Relaxed structures from a DFT study of these cases:
- an O vacancy with added 2 H near the interface of amorphous HfO2 on amorphous InGaZnO4
- an O vacancy near the interface of amorphous HfO2 on amorphous InGaZnO4

They can include metastable forms and reference structures, such as a clean host or a free molecule. Learned potentials proposed many of the starting structures, and made any amorphous part.

A periodic cell (Ga20H2Hf40In20O159Zn20, charge +4), relaxed in r2SCAN:
261
Lattice="11 0 0 0 11 0 0 0 26.3517" pbc="T T T"
O 7.888 1.198 0.074
O 5.969 8.574 0.14
In 1.62 9.493 0.251
O 5.173 0.214 0.461
O 3.367 8.396 0.585
Ga 0.816 4.424 0.668
Zn 5.099 2.136 0.84
In 9.673 2.125 0.897
O 10.338 5.718 0.862
O 4.303 5.142 1.028
O 0.149 8.066 1.177
O 7.218 5.726 1.61
Zn 6.974 7.793 1.65
O 7.673 9.861 1.559
In 4.703 9.768 1.838
Zn 7.225 0.76 1.906
O 0.67 2.853 1.939
In 9.698 9.577 1.943
In 1.956 1.103 1.985
O 1.718 5.455 2.037
In 3.501 6.833 2.017
O 0.693 10.411 1.96
O 3.622 2.338 2.188
Zn 5.848 4.535 2.21
Ga 8.997 5.673 2.208
O 6.347 2.636 2.39
O 8.743 7.571 2.523
O 9.2 3.847 2.598
Zn 3.155 4.145 2.634
Ga 0.591 6.903 2.56
O 9.115 1.103 2.742
O 5.207 7.884 2.743
O 3.144 10.524 2.99
O 1.986 7.896 3.22
O 5.852 0.123 3.252
Zn 4.903 1.843 3.592
Zn 8.001 2.723 3.61
In 0.075 3.96 3.701
O 4.741 4.989 3.732
O 10.43 6.017 3.715
Ga 1.604 9.695 3.742
O 10.296 9.404 4.075
O 1.169 0.649 4.22
O 2.048 3.835 4.502
In 10.105 0.517 4.615
In 5.65 7.056 4.59
Ga 6.852 10.416 4.568
In 9.005 7.674 4.67
O 7.097 8.679 4.818
O 7.478 6.102 4.99
O 7.033 3.142 5.173
O 3.656 6.646 5.234
O 8.073 0.578 5.266
O 10.44 2.692 5.251
O 4.141 2.323 5.383
In 2.048 1.963 5.49
H 4.549 10.776 5.457
In 3.799 4.575 5.612
O 1.834 9.298 5.669
O 5.398 10.926 5.902
Ga 7.279 4.67 6.094
Zn 5.847 2.042 6.248
Ga 2.996 8.007 6.186
O 9.937 7.51 6.548
O 4.863 8.299 6.738
Zn 0.1 9.093 6.71
O 10.243 10.881 6.793
Ga 10.572 3.182 7.021
O 5.617 4.864 6.985
Ga 8.422 0.569 7.124
Ga 5.787 9.766 7.315
O 1.181 2.026 7.41
O 8.577 4.605 7.418
O 0.165 4.853 7.49
O 7.656 9.887 7.521
O 3.121 4.323 7.629
O 6.898 1.642 7.748
Ga 9.726 6.077 7.653
Zn 5.605 6.774 7.724
O 2.273 7.373 7.79
O 9.508 2.016 8.006
Zn 1.75 5.535 8.373
H 2.932 7.684 8.439
In 0.123 0.601 8.73
Zn 2.378 2.826 8.717
O 7.24 7.044 8.698
Ga 4.799 4.248 8.758
O 0.449 9.363 8.75
In 7.983 3.1 9.028
O 5.514 10.14 9.056
O 4.269 2.477 9.169
O 4.612 6.082 9.278
Zn 5.663 1.084 9.418
O 10.112 6.626 9.414
In 7.447 8.971 9.406
O 6.361 4.209 9.908
Ga 10.554 8.32 10.043
O 3.556 8.528 9.976
Ga 1.971 9.415 9.961
O 1.937 0.209 10.072
O 2.08 5.635 10.291
O 7.272 1.615 10.403
O 1.552 2.78 10.47
O 10.23 0.837 10.566
In 6.455 6.291 10.594
Ga 3.439 6.771 10.624
O 9.048 3.812 10.677
O 9.06 9.154 10.704
Ga 9.649 5.536 10.866
Ga 4.824 9.654 11.036
O 1.084 8.218 11.083
O 6.328 8.532 11.112
O 4.897 0.486 11.209
In 3.282 1.709 11.237
In 8.492 0.381 11.533
Ga 1.711 4.275 11.575
O 8.242 6.375 11.672
Zn 0.687 0.422 11.838
Zn 6.745 3.011 11.755
O 3.56 3.757 11.897
O 4.708 6.486 11.945
O 10.993 5.003 11.958
In 9.764 3.102 12.563
O 4.058 9.2 12.675
O 10.958 9.827 12.743
In 8.621 8.354 12.798
Ga 4.492 4.92 12.889
O 2.427 0.836 13.003
O 7.949 1.975 12.979
O 6.23 4.306 13.109
Ga 0.932 8.271 13.055
O 8.016 10.354 13.23
O 10.777 1.514 13.303
O 1.976 6.652 13.403
O 10.366 7.282 13.369
Zn 5.443 8.076 13.382
O 1.371 3.797 13.492
Zn 7.723 5.655 13.699
O 7.136 7.473 13.869
O 9.396 4.535 14.021
Hf 0.286 5.553 14.121
Zn 3.259 10.226 14.056
Zn 10.254 10.71 14.207
Hf 1.553 2.031 14.445
O 4.243 5.393 14.658
O 1.799 8.792 14.726
Hf 7.484 0.917 14.776
O 5.739 2.208 15.159
Hf 2.979 7.058 15.222
O 4.685 8.134 15.255
O 0.729 0.3 15.548
Hf 5.647 4.179 15.47
O 9.009 10.89 15.633
O 7.324 5.146 15.654
O 8.566 2.367 15.766
O 3.018 2.588 15.759
O 0.262 2.836 15.843
O 1.695 5.532 15.835
O 6.092 10.776 15.762
O 10.255 5.987 15.881
O 3.343 10.711 15.909
Hf 9.161 4.299 16.21
Hf 4.547 1.179 16.525
Hf 10.156 1.249 16.69
Hf 5.821 8.965 16.716
Hf 1.301 9.684 16.705
O 7.524 8.037 16.932
O 2.393 7.803 17.092
O 10.796 8.243 17.133
Hf 1.803 3.386 17.371
O 5.373 4.343 17.386
Hf 0.598 6.385 17.432
O 10.866 4.3 17.646
O 5.07 7.391 17.902
O 10.492 10.594 17.886
O 5.865 1.494 18.032
O 8.293 4.675 17.987
Hf 9.041 8.788 18.13
O 3.459 2.301 18.222
Hf 6.75 6.128 18.202
O 9.319 2.013 18.346
O 2.315 10.25 18.28
O 1.02 1.888 18.401
O 5.09 9.937 18.439
O 2.097 5.146 18.542
O 7.96 10.417 18.613
Hf 3.55 8.493 18.959
Hf 5.187 3.225 19.142
O 8.107 7.232 19.225
Hf 9.812 3.843 19.331
O 10.6 6.12 19.322
Hf 2.523 0.864 19.597
Hf 6.297 0.271 19.706
Hf 9.626 0.451 19.662
O 1.673 7.784 19.669
O 5.871 5.311 19.77
O 9.978 8.864 20.003
O 6.828 2.547 20.143
O 4.534 1.32 20.324
Hf 1.394 5.768 20.366
O 0.495 0.191 20.583
O 8.652 4.86 20.597
O 4.26 7.634 20.634
O 2.957 9.963 20.577
O 0.447 4.029 20.703
O 9.69 2.238 20.76
O 4.11 3.895 20.76
Hf 9.277 6.804 20.909
O 8.068 0.231 20.955
Hf 0.811 9.129 21.002
O 2.246 2.02 21.297
O 5.952 9.96 21.404
Hf 4.666 5.765 21.558
Hf 7.482 3.605 21.694
Hf 0.374 2.232 21.845
O 0.19 7.05 21.769
O 7.872 7.894 21.898
O 2.555 5.967 22.011
Hf 4.148 9.33 22.171
Hf 4.079 2.395 22.256
O 6.475 5.266 22.364
Hf 7.845 9.863 22.409
O 2.065 8.72 22.599
O 10.002 9.593 22.573
O 4.029 0.333 22.783
O 6.115 2.487 22.842
O 8.947 5.766 22.909
O 5.038 7.47 23.07
O 8.691 2.932 23.18
O 4.126 4.349 23.213
O 0.603 0.851 23.455
O 0.404 3.425 23.488
Hf 7.224 6.81 23.524
Hf 1.569 6.99 23.453
O 8.479 0.158 24.047
O 7.084 8.843 24.131
O 3.182 2.183 24.245
Hf 9.721 4.433 24.229
Hf 10.378 10.458 24.338
O 3.906 9.438 24.41
Hf 7.255 2.116 24.535
O 6.109 0.39 24.564
O 0.101 6.071 24.591
Hf 4.117 0.391 24.813
O 3.013 6.46 24.869
O 0.608 8.702 24.904
Hf 1.194 2.13 24.988
O 5.721 5.962 25.058
Hf 4.602 7.716 25.14
Hf 4.02 4.45 25.154
O 8.407 6.592 25.283
O 8.18 3.775 25.456
O 5.515 3.06 25.588
Hf 10.163 7.357 25.831
Hf 7.277 10.113 25.763
O 10.832 0.818 25.933
O 10.688 3.404 25.895
O 9.278 9.314 25.888
O 2.211 3.811 25.957
Zn 7.125 5.193 26.116
O 2.42 0.482 26.177

A periodic cell (Ga20H2Hf40In20O159Zn20, charge +4), relaxed in r2SCAN:
261
Lattice="11 0 0 0 11 0 0 0 26.3517" pbc="T T T"
O 6.019 8.495 0.121
In 1.66 9.389 0.256
O 5.071 0.209 0.469
O 4.386 5.749 0.455
O 3.372 8.329 0.698
In 9.5 2.207 0.8
Ga 0.895 4.408 0.752
O 10.404 5.699 0.929
Zn 5.128 2.119 0.972
O 0.136 8.066 1.209
O 7.731 9.78 1.499
Zn 6.969 7.653 1.623
O 7.149 5.551 1.706
Zn 7.223 0.675 1.816
In 4.719 9.673 1.778
In 1.928 1.078 1.903
In 9.733 9.62 1.938
O 0.781 10.359 2.007
O 0.879 2.945 2.111
O 1.802 5.464 2.065
O 6.64 2.593 2.154
Ga 8.974 5.617 2.166
In 3.62 6.666 2.157
O 3.661 2.189 2.312
O 8.717 7.495 2.506
O 9.232 3.796 2.626
Ga 0.639 6.887 2.57
O 9.218 1.009 2.667
Zn 2.855 3.847 2.839
Zn 6.06 4.303 2.797
O 5.286 7.876 2.793
O 5.897 0.029 3.097
O 3.214 10.517 3.083
O 2.011 7.883 3.279
O 4.401 4.957 3.453
Zn 8.051 2.518 3.59
Zn 4.326 1.014 3.824
In 10.991 3.981 3.791
O 10.445 6.043 3.753
Ga 1.629 9.671 3.782
O 10.321 9.398 4.087
O 1.19 0.622 4.328
Ga 6.86 10.558 4.543
In 10.127 0.488 4.626
In 9.064 7.662 4.627
O 1.897 3.921 4.69
In 5.737 7.45 4.741
O 6.8 3.353 4.843
O 7.289 8.868 4.924
O 7.402 6.224 5.052
O 8.099 0.786 5.211
O 10.383 2.664 5.313
O 3.8 6.717 5.25
O 3.968 2.389 5.367
O 5.436 0.115 5.629
In 1.924 2.014 5.63
In 3.754 4.634 5.563
O 1.794 9.245 5.723
Zn 5.767 2.088 5.995
Ga 7.191 4.684 6
Ga 3.014 8.02 6.227
O 9.822 7.596 6.609
O 4.963 8.383 6.746
Zn 0.064 9.115 6.7
O 5.565 4.915 6.937
O 10.065 10.851 6.887
Ga 8.298 0.75 7.105
Ga 10.424 3.265 7.058
Ga 5.531 10.093 7.1
O 8.523 4.538 7.279
O 1.049 2.098 7.532
O 10.997 4.938 7.505
O 6.772 1.911 7.605
O 3.042 4.418 7.622
Zn 5.803 6.815 7.627
Ga 9.475 6.158 7.696
O 7.277 10.266 7.78
O 2.446 7.337 7.868
O 9.393 2.061 8.053
H 3.316 7.041 8.229
O 4.358 10.857 8.267
Zn 1.57 5.572 8.37
O 7.571 6.895 8.458
Ga 4.694 4.417 8.719
O 0.543 9.363 8.714
In 0.001 0.621 8.754
Zn 2.3 2.921 8.775
In 7.859 3.235 8.977
H 4.179 10.206 8.961
O 4.625 6.325 9.129
In 7.8 8.827 9.107
Zn 5.504 1.267 9.235
O 4.17 2.703 9.319
O 10.22 6.597 9.42
O 6.294 4.417 9.834
Ga 2.043 9.514 9.901
Ga 10.725 8.267 10.018
O 3.673 8.756 10.108
O 1.79 0.274 10.164
O 7.076 1.76 10.313
O 2.172 5.645 10.251
Ga 3.423 6.918 10.548
O 10.072 0.899 10.581
O 1.533 2.824 10.563
In 6.452 6.418 10.585
O 6.356 8.648 10.577
O 9.204 9.14 10.556
O 8.903 3.876 10.714
O 4.813 0.401 10.941
Ga 9.65 5.558 10.881
O 1.25 8.247 11.07
In 3.275 1.751 11.285
Ga 4.957 9.63 11.291
In 8.258 0.464 11.412
Ga 1.766 4.339 11.612
O 8.271 6.523 11.577
Zn 6.793 3.195 11.705
Zn 0.579 0.406 11.799
O 4.712 6.589 11.83
O 0.009 4.977 11.926
O 3.564 3.8 12.027
In 9.794 3.08 12.519
In 8.802 8.452 12.696
O 10.853 9.736 12.692
O 7.911 2.003 12.91
Ga 4.525 5.075 12.861
Ga 0.999 8.236 13.036
O 4.452 9.332 12.983
O 7.736 10.327 13.016
O 2.474 0.838 13.059
O 6.271 4.449 13.056
O 10.787 1.479 13.279
O 10.443 7.24 13.326
O 2.057 6.628 13.363
O 1.325 3.768 13.543
Zn 7.803 5.702 13.738
O 7.391 7.551 13.848
Zn 5.795 8.413 13.943
O 9.43 4.508 13.993
Hf 0.331 5.543 14.131
Zn 3.281 10.298 14.146
Zn 10.281 10.701 14.169
Hf 1.524 2.012 14.489
O 1.884 8.82 14.648
Hf 7.356 0.908 14.676
O 4.319 5.474 14.657
O 5.647 2.194 15.126
Hf 3.065 7.114 15.233
O 8.885 10.833 15.445
O 0.634 0.246 15.539
Hf 5.654 4.176 15.462
O 4.773 8.167 15.543
O 7.358 5.089 15.627
O 8.445 2.318 15.718
O 6.016 10.741 15.729
O 2.944 2.57 15.831
O 1.728 5.618 15.792
O 0.162 2.742 15.892
O 10.269 5.926 15.879
O 3.209 10.755 16.009
Hf 9.191 4.234 16.199
Hf 4.521 1.155 16.585
Hf 9.977 1.159 16.599
Hf 1.312 9.669 16.724
O 7.568 7.779 16.926
Hf 6.023 9.064 17.037
O 2.422 7.819 17.094
O 10.812 8.2 17.102
O 5.386 4.339 17.373
Hf 0.631 6.356 17.418
Hf 1.773 3.284 17.479
O 10.894 4.27 17.656
O 10.332 10.549 17.804
O 5.91 1.512 18.026
O 8.323 4.595 17.972
O 5.192 7.497 18.111
Hf 9.032 8.661 18.126
Hf 6.799 6.087 18.194
O 9.312 1.927 18.328
O 3.474 2.229 18.266
O 7.531 10.041 18.308
O 2.135 10.22 18.383
O 2.124 5.087 18.532
O 4.876 10.094 18.468
O 1 1.89 18.628
Hf 3.546 8.498 19.037
Hf 5.223 3.22 19.175
Hf 9.837 3.729 19.317
O 10.62 6.116 19.307
O 8.165 7.147 19.268
Hf 6.304 0.267 19.694
Hf 9.856 0.378 19.672
Hf 2.591 0.803 19.698
O 1.696 7.736 19.679
O 5.873 5.262 19.759
O 10.017 9.034 19.925
O 6.848 2.491 20.185
O 4.577 1.282 20.377
Hf 1.415 5.734 20.353
O 8.673 4.738 20.57
O 3.012 9.908 20.619
O 8.158 0.045 20.693
O 0.611 0.163 20.672
O 0.433 4.021 20.725
O 4.272 7.612 20.704
O 9.753 2.146 20.786
O 4.15 3.837 20.792
Hf 9.295 6.639 20.945
Hf 0.838 9.088 21.034
O 2.289 2.009 21.36
O 6.006 9.951 21.435
Hf 4.686 5.724 21.591
Hf 7.501 3.564 21.744
O 0.19 7.03 21.742
Hf 0.418 2.254 21.9
O 7.946 7.82 21.856
O 2.558 5.915 21.986
Hf 4.117 2.34 22.318
O 6.522 5.225 22.321
Hf 4.206 9.23 22.264
Hf 7.917 9.775 22.312
O 10.112 9.568 22.538
O 2.107 8.678 22.611
O 4.031 0.241 22.834
O 6.146 2.413 22.877
O 8.984 5.663 22.889
O 5.101 7.406 23.125
O 4.163 4.295 23.215
O 8.679 2.942 23.274
Hf 1.559 6.949 23.438
O 0.644 0.841 23.484
O 0.399 3.417 23.558
Hf 7.266 6.74 23.569
O 8.513 0.133 23.931
O 7.264 8.776 24.071
O 3.241 2.139 24.314
Hf 10.399 10.438 24.324
Hf 9.702 4.44 24.356
O 3.952 9.286 24.523
O 6.115 0.301 24.585
Hf 7.277 2.007 24.557
O 0.121 6.033 24.618
O 2.974 6.341 24.715
Hf 4.113 0.258 24.861
O 5.917 5.874 24.918
O 0.636 8.653 24.902
Hf 1.209 2.098 25.031
Hf 4.005 4.382 25.17
O 8.517 6.377 25.288
Hf 4.588 7.448 25.302
O 5.58 3.107 25.703
O 8.273 3.588 25.672
Hf 7.322 9.994 25.718
O 9.319 9.261 25.826
O 10.784 0.839 25.943
Hf 10.184 7.315 25.851
O 10.784 3.407 25.984
O 2.296 3.708 26.089
O 2.361 0.414 26.167
O 7.902 1.02 26.347
Zn 6.87 4.838 26.259

A periodic cell (Ga20H2Hf40In20O159Zn20, charge +4), relaxed in r2SCAN:
261
Lattice="11 0 0 0 11 0 0 0 26.3517" pbc="T T T"
O 7.909 1.02 0.004
O 6.01 8.501 0.133
In 1.636 9.397 0.281
O 5.048 0.234 0.494
O 4.367 5.75 0.459
O 3.364 8.346 0.694
In 9.512 2.189 0.819
Ga 0.874 4.399 0.759
O 10.373 5.68 0.911
Zn 5.083 2.143 0.993
O 0.111 8.052 1.228
O 7.724 9.789 1.502
Zn 6.94 7.653 1.644
O 7.124 5.554 1.718
Zn 7.181 0.682 1.806
In 4.704 9.691 1.793
In 1.902 1.079 1.94
In 9.72 9.611 1.974
O 0.772 10.348 2.026
O 0.826 2.935 2.111
O 1.779 5.466 2.067
In 3.594 6.686 2.141
O 6.602 2.614 2.152
Ga 8.956 5.621 2.163
O 3.626 2.217 2.354
O 8.681 7.493 2.529
O 9.201 3.8 2.639
Ga 0.628 6.897 2.603
O 9.203 1.011 2.686
Zn 6.038 4.32 2.845
O 5.251 7.892 2.808
Zn 2.859 3.892 2.868
O 5.878 0.057 3.123
O 3.21 10.529 3.109
O 2.014 7.885 3.282
O 4.39 5.034 3.511
Zn 8.022 2.497 3.572
O 10.414 6.045 3.749
In 10.961 3.991 3.793
Ga 1.666 9.659 3.848
Zn 4.301 1.035 3.863
O 10.285 9.388 4.108
O 1.17 0.617 4.325
In 9.002 7.671 4.648
Ga 6.829 10.585 4.577
In 10.105 0.477 4.653
O 1.883 3.971 4.68
O 6.788 3.363 4.816
In 5.626 7.495 4.773
O 7.232 8.885 4.931
O 7.305 6.276 5.15
O 8.071 0.816 5.228
O 3.916 2.412 5.429
O 10.45 2.693 5.367
O 3.725 6.754 5.448
In 1.837 2.063 5.603
In 3.709 4.671 5.616
O 5.404 0.142 5.672
O 1.827 9.254 5.781
Zn 5.742 2.131 6.015
Ga 7.214 4.664 5.991
Ga 3.013 8.053 6.518
O 9.846 7.573 6.575
Zn 0.046 9.118 6.699
O 5.016 8.399 6.817
O 10.048 10.889 6.848
O 5.578 4.824 6.938
Ga 8.311 0.774 7.127
Ga 10.434 3.33 7.121
O 8.587 4.527 7.237
Ga 5.514 10.122 7.154
O 1.069 2.115 7.548
Zn 5.947 6.76 7.509
O 6.776 1.931 7.609
O 3.015 4.578 7.703
O 0.056 4.975 7.679
Ga 9.514 6.184 7.732
H 3.661 0.403 7.872
O 7.238 10.32 7.87
O 9.411 2.077 8.088
O 2.387 7.712 8.211
O 4.247 10.781 8.322
O 7.66 6.869 8.407
Zn 1.645 5.842 8.524
Ga 4.696 4.399 8.701
O 0.359 9.419 8.696
In 0.047 0.629 8.778
Zn 2.266 3.053 8.753
In 7.85 3.262 8.971
O 4.776 6.367 9.038
H 3.991 6.952 8.982
In 7.757 8.784 9.106
O 4.162 2.635 9.178
Zn 5.555 1.235 9.261
O 10.197 6.683 9.479
Ga 2.167 9.25 9.536
O 6.251 4.422 9.835
O 1.871 0.054 10.05
Ga 10.655 8.381 10.063
O 7.137 1.741 10.309
O 2.292 5.589 10.388
O 1.531 2.712 10.522
O 3.604 8.546 10.453
O 10.128 0.928 10.628
O 6.344 8.605 10.593
O 9.103 9.21 10.601
O 8.884 3.902 10.694
In 6.334 6.424 10.657
Ga 9.637 5.58 10.887
O 4.915 0.372 10.96
O 1.19 8.242 11.056
In 3.263 1.588 11.161
Ga 4.909 9.584 11.27
In 8.294 0.386 11.395
Ga 2.944 7.019 11.37
Ga 1.793 4.201 11.597
O 8.221 6.503 11.598
Zn 0.667 0.323 11.749
Zn 6.803 3.105 11.718
O 0.014 4.92 11.888
O 4.674 6.453 11.926
O 3.596 3.587 12.027
In 9.805 3.017 12.426
In 8.759 8.428 12.713
O 10.774 9.743 12.68
O 7.961 1.939 12.904
Ga 4.537 4.886 12.856
O 2.447 0.754 12.998
Ga 0.935 8.317 13.041
O 4.519 9.338 13.024
O 7.727 10.304 13.047
O 6.293 4.338 13.079
O 2.187 6.765 13.126
O 10.857 1.49 13.253
O 10.46 7.217 13.288
O 1.393 3.79 13.52
Zn 7.774 5.645 13.7
O 7.428 7.505 13.924
O 9.447 4.451 13.951
Zn 5.859 8.427 13.957
Hf 0.266 5.509 14.064
Zn 3.305 10.298 14.125
Zn 10.286 10.774 14.146
Hf 1.572 2.005 14.445
O 4.282 5.394 14.641
O 1.877 8.796 14.625
Hf 7.381 0.873 14.675
O 5.676 2.153 15.156
Hf 3.119 7.143 15.186
O 0.668 0.218 15.52
Hf 5.629 4.135 15.484
O 8.915 10.819 15.456
O 7.344 5.04 15.597
O 1.691 5.719 15.631
O 4.829 8.115 15.558
O 8.492 2.293 15.708
O 6.046 10.701 15.741
O 2.989 2.535 15.819
O 10.243 5.892 15.831
O 0.244 2.703 15.872
O 3.232 10.71 15.993
Hf 9.159 4.214 16.177
Hf 4.548 1.1 16.604
Hf 10.024 1.144 16.601
Hf 1.333 9.65 16.717
O 7.596 7.748 16.94
O 2.459 7.8 17.055
O 10.832 8.171 17.083
Hf 6.061 9.043 17.053
Hf 0.632 6.319 17.346
O 5.396 4.332 17.396
Hf 1.78 3.224 17.462
O 10.893 4.238 17.613
O 10.361 10.524 17.8
O 5.935 1.501 18.038
O 8.322 4.58 17.96
O 5.216 7.491 18.132
Hf 9.061 8.635 18.131
Hf 6.806 6.072 18.218
O 9.324 1.902 18.323
O 3.484 2.194 18.267
O 7.559 10.016 18.32
O 2.162 10.203 18.374
O 2.118 5.073 18.456
O 4.894 10.098 18.453
O 1 1.847 18.609
Hf 3.565 8.492 19.036
Hf 5.234 3.202 19.188
Hf 9.849 3.712 19.297
O 10.632 6.107 19.27
O 8.174 7.134 19.283
Hf 6.324 0.259 19.706
Hf 9.872 0.36 19.671
Hf 2.606 0.78 19.707
O 1.719 7.731 19.668
O 5.882 5.249 19.778
O 10.034 9.02 19.924
O 6.859 2.483 20.202
Hf 1.427 5.727 20.303
O 4.591 1.269 20.383
O 8.684 4.717 20.55
O 3.031 9.898 20.62
O 8.176 0.033 20.699
O 0.628 0.141 20.666
O 0.454 4.009 20.688
O 4.283 7.603 20.706
O 9.775 2.134 20.778
O 4.146 3.825 20.789
Hf 9.306 6.615 20.942
Hf 0.851 9.071 21.032
O 2.296 1.995 21.359
O 6.019 9.939 21.438
Hf 4.686 5.714 21.595
O 0.201 7.011 21.718
Hf 7.52 3.563 21.759
Hf 0.429 2.257 21.903
O 7.973 7.803 21.868
O 2.554 5.895 21.958
Hf 4.125 2.332 22.325
O 6.521 5.212 22.331
Hf 4.218 9.223 22.272
Hf 7.932 9.76 22.319
O 10.123 9.556 22.539
O 2.115 8.658 22.61
O 4.04 0.238 22.842
O 6.152 2.413 22.886
O 8.979 5.621 22.871
O 5.101 7.393 23.125
O 4.16 4.288 23.216
O 8.692 2.918 23.285
Hf 1.565 6.922 23.42
O 0.642 0.839 23.483
O 0.407 3.419 23.555
Hf 7.267 6.728 23.572
O 8.51 0.113 23.939
O 7.248 8.766 24.071
O 3.239 2.135 24.318
Hf 10.406 10.427 24.329
Hf 9.698 4.435 24.365
O 3.965 9.284 24.518
O 6.112 0.301 24.612
Hf 7.278 2.004 24.57
O 0.124 6.029 24.608
O 2.98 6.336 24.704
Hf 4.111 0.255 24.875
O 5.919 5.877 24.934
O 0.64 8.655 24.915
Hf 1.208 2.087 25.037
Hf 3.99 4.381 25.172
O 8.528 6.374 25.263
Hf 4.589 7.449 25.303
O 5.562 3.113 25.716
O 8.259 3.592 25.672
Hf 7.333 9.984 25.721
Hf 10.188 7.31 25.849
O 9.315 9.245 25.82
O 10.784 0.822 25.945
O 10.775 3.388 25.98
O 2.283 3.707 26.095
O 2.357 0.422 26.183
Zn 6.841 4.812 26.283
